Relaxed point defects in SnCaPd6 (P63/mmc)

Each is one defect in a periodic cell, named by the atoms that it adds and removes. Nearby atoms may have rearranged, and its site needn't be the most stable one. Unless it was free, the lattice is the bulk crystal's, which may come from another functional.

One interstitial C atom (CCa2Pd12Sn2), relaxed in r2SCAN with the lattice free:
17
Lattice="2.8702 4.9713 0 2.8702 -4.9713 0 0 0 -9.4921" pbc="T T T"
Pd 1.443 -2.493 -9.45
Pd 4.298 -2.493 -9.45
Pd 2.87 -0.021 -9.45
C 2.87 1.645 -8.191
Pd 1.408 0.801 -7.052
Pd 4.333 0.801 -7.052
Pd 2.87 3.334 -7.052
Ca 2.87 -1.669 -7.009
Pd 2.87 -0.01 -4.719
Pd 1.437 2.473 -4.719
Pd 4.304 2.473 -4.719
Sn 2.87 4.959 -4.557
Ca 2.87 1.645 -2.403
Pd 2.87 -3.28 -2.343
Pd 1.476 -0.864 -2.343
Pd 4.265 -0.864 -2.343
Sn 2.87 4.959 -0.16
